Relaxed structures from a DFT study of perovskite SrTiO3 with 3 Ba for Sr in 4 formula units; lowest arrangement found, (001) film at +2% biaxial strain

They can include metastable forms, forms that only their symmetry keeps from distorting, and reference structures, such as a clean host or a free molecule. Many lattices were held, and may come from another functional. Learned potentials proposed many of the starting structures, and made any amorphous part.

A crystal, started in the perovskite structure (Ba3SrTi4O12), loosely relaxed in PBEsol while clamped as a (001) film:
{"group": "C2", "cell": {"a": 8.09, "b": 8.09, "c": 7.794, "beta": 90.11}, "sites": [["Ba", "2a", 0, 0.4954, 0], ["Ba", "2a", 0, 0.9946, 0], ["Ba", "2b", 0, 0.4953, 0.5], ["O", "4c", 0.0063, 0.2515, 0.7455], ["O", "4c", 0.0073, 0.7547, 0.7474], ["O", "4c", 0.2453, 0.0103, 0.254], ["O", "4c", 0.2462, 0.7602, 0.4993], ["O", "4c", 0.2489, 0.2565, 0], ["O", "4c", 0.2497, 0.5096, 0.2536], ["Sr", "2b", 0, 0.9857, 0.5], ["Ti", "4c", 0.2378, 0.2374, 0.7472], ["Ti", "4c", 0.2395, 0.738, 0.7486]]}

A crystal, started in the perovskite structure (Ba3SrTi4O12), relaxed in PBEsol while clamped as a (001) film:
{"group": "Pmm2", "cell": {"a": 5.72, "b": 7.787, "c": 5.72}, "sites": [["Ba", "1a", 0, 0, 0.4886], ["Ba", "1b", 0, 0.5, 0.4885], ["Ba", "1d", 0.5, 0.5, 0.9874], ["O", "1a", 0, 0, 0.0099], ["O", "1b", 0, 0.5, 0.0099], ["O", "1c", 0.5, 0, 0.5185], ["O", "1d", 0.5, 0.5, 0.5077], ["O", "4i", 0.2454, 0.2465, 0.7617], ["O", "4i", 0.258, 0.2461, 0.2575], ["Sr", "1c", 0.5, 0, 0.9756], ["Ti", "2g", 0, 0.2479, 0.9747], ["Ti", "2h", 0.5, 0.2478, 0.4723]]}

A crystal, started in the perovskite structure (Ba3SrTi4O12), relaxed in r2SCAN+rVV10 while clamped as a (001) film:
{"group": "Pmm2", "cell": {"a": 5.738, "b": 7.809, "c": 5.738}, "sites": [["Ba", "1a", 0, 0, 0.4894], ["Ba", "1b", 0, 0.5, 0.4892], ["Ba", "1d", 0.5, 0.5, 0.988], ["O", "1a", 0, 0, 0.0092], ["O", "1b", 0, 0.5, 0.0091], ["O", "1c", 0.5, 0, 0.5175], ["O", "1d", 0.5, 0.5, 0.5066], ["O", "4i", 0.2447, 0.2462, 0.7621], ["O", "4i", 0.259, 0.2456, 0.2574], ["Sr", "1c", 0.5, 0, 0.9778], ["Ti", "2g", 0, 0.2476, 0.9742], ["Ti", "2h", 0.5, 0.2475, 0.4718]]}

A crystal, started in the perovskite structure (Ba3SrTi4O12), relaxed in LDA while clamped as a (001) film:
{"group": "Pmm2", "cell": {"a": 5.661, "b": 7.727, "c": 5.661}, "sites": [["Ba", "1a", 0, 0, 0.4899], ["Ba", "1b", 0, 0.5, 0.4899], ["Ba", "1d", 0.5, 0.5, 0.9889], ["O", "1a", 0, 0, 0.0085], ["O", "1b", 0, 0.5, 0.009], ["O", "1c", 0.5, 0, 0.5175], ["O", "1d", 0.5, 0.5, 0.5066], ["O", "4i", 0.2468, 0.2465, 0.76], ["O", "4i", 0.2569, 0.2459, 0.2557], ["Sr", "1c", 0.5, 0, 0.9779], ["Ti", "2g", 0, 0.2479, 0.9775], ["Ti", "2h", 0.5, 0.2477, 0.4754]]}
